Relaxed point defects in ZrMo2N4 (Pbcn)

Each is one defect in a periodic cell, named by the atoms that it adds and removes. Nearby atoms may have rearranged, and its site needn't be the most stable one. Unless it was free, the lattice is the bulk crystal's, which may come from another functional.

One N vacancy (Mo32N63Zr16, net moment 1 μB), relaxed in r2SCAN:
111
Lattice="0 11.5182 0 0 -5.7591 10.0438 10.9356 5.7591 0" pbc="T T T"
N 1.506 2.191 0.385
N 4.069 2.201 0.369
N 1.407 5.063 0.397
N 3.962 5.068 0.388
N 1.497 7.944 0.373
N 4.047 7.953 0.374
N 1.418 10.835 0.372
N 3.968 10.819 0.373
Mo 8.2 5.027 0.462
Mo 8.203 7.907 0.46
Mo 8.207 10.785 0.458
Mo 8.196 13.665 0.461
Zr 0.001 6.802 1.243
Zr 0.013 1.043 1.251
Zr 5.441 3.923 1.271
Zr 5.466 9.689 1.256
Mo 2.769 2.128 2.026
Mo 2.713 5.032 2.08
N 6.967 5.054 2.139
N 9.517 5.069 2.135
Mo 2.732 7.912 2.051
N 9.444 7.937 2.137
N 6.887 7.95 2.137
Mo 2.733 10.788 2.052
N 6.974 10.813 2.137
N 9.529 10.82 2.129
N 6.885 13.708 2.14
N 9.434 13.692 2.135
N 1.42 0.703 2.881
N 3.983 0.676 2.893
N 4.019 3.562 2.89
N 1.401 6.43 2.89
N 3.965 6.445 2.877
N 1.499 9.335 2.888
N 4.051 9.315 2.885
Mo 8.199 3.597 2.971
Mo 8.207 6.477 2.97
Mo 8.203 9.354 2.97
Mo 8.209 12.235 2.968
Zr -0.001 -1.043 3.764
Zr 5.456 1.834 3.771
Zr 5.468 7.581 3.764
Zr 10.863 10.587 3.824
Mo 2.725 0.742 4.552
N 9.439 3.572 4.646
Mo 2.727 3.651 4.558
N 6.969 6.45 4.647
N 9.52 6.435 4.647
Mo 2.728 6.485 4.562
N 6.887 9.315 4.646
N 9.447 9.322 4.645
Mo 2.736 9.369 4.561
N 6.98 12.212 4.644
N 9.55 12.174 4.644
N 6.889 3.552 4.651
N 1.412 -0.672 5.393
N 3.96 -0.689 5.397
N 1.49 2.217 5.363
N 4.053 2.201 5.394
N 1.412 5.088 5.404
N 3.972 5.067 5.399
N 1.503 7.95 5.401
N 4.054 7.962 5.393
Mo 8.209 2.148 5.481
Mo 8.207 5.027 5.482
Mo 8.2 7.907 5.482
Mo 8.209 10.783 5.485
Zr 0.012 1.061 6.263
Zr 5.463 3.919 6.276
Zr 0.031 6.822 6.319
Zr 5.46 9.689 6.271
Mo 2.726 -0.719 7.071
Mo 2.733 2.163 7.064
Mo 2.732 5.042 7.078
Mo 2.745 7.921 7.075
N 6.885 2.191 7.157
N 9.432 2.18 7.16
N 6.969 5.055 7.156
N 9.52 5.073 7.156
N 9.435 7.936 7.158
N 6.885 7.953 7.155
N 6.969 10.815 7.156
N 9.52 10.83 7.165
N 1.502 -2.181 7.909
N 4.051 -2.187 7.908
N 1.41 0.685 7.903
N 3.959 0.701 7.906
N 1.501 3.581 7.907
N 4.051 3.562 7.907
N 1.423 6.451 7.919
N 3.974 6.461 7.907
Mo 8.204 0.718 7.993
Mo 8.198 3.599 7.993
Mo 8.206 6.478 7.99
Mo 8.196 9.357 7.994
Zr 0.001 -1.046 8.781
Zr 5.464 1.824 8.79
Zr 5.477 7.595 8.791
Zr 10.93 10.455 8.801
Mo 2.734 -2.151 9.595
Mo 2.724 0.724 9.587
Mo 2.737 3.604 9.582
Mo 2.738 6.485 9.582
N 6.968 0.692 9.669
N 9.518 0.671 9.668
N 6.884 3.554 9.672
N 9.437 3.571 9.665
N 6.969 6.447 9.668
N 9.52 6.435 9.666
N 6.88 9.313 9.675
N 9.43 9.326 9.672
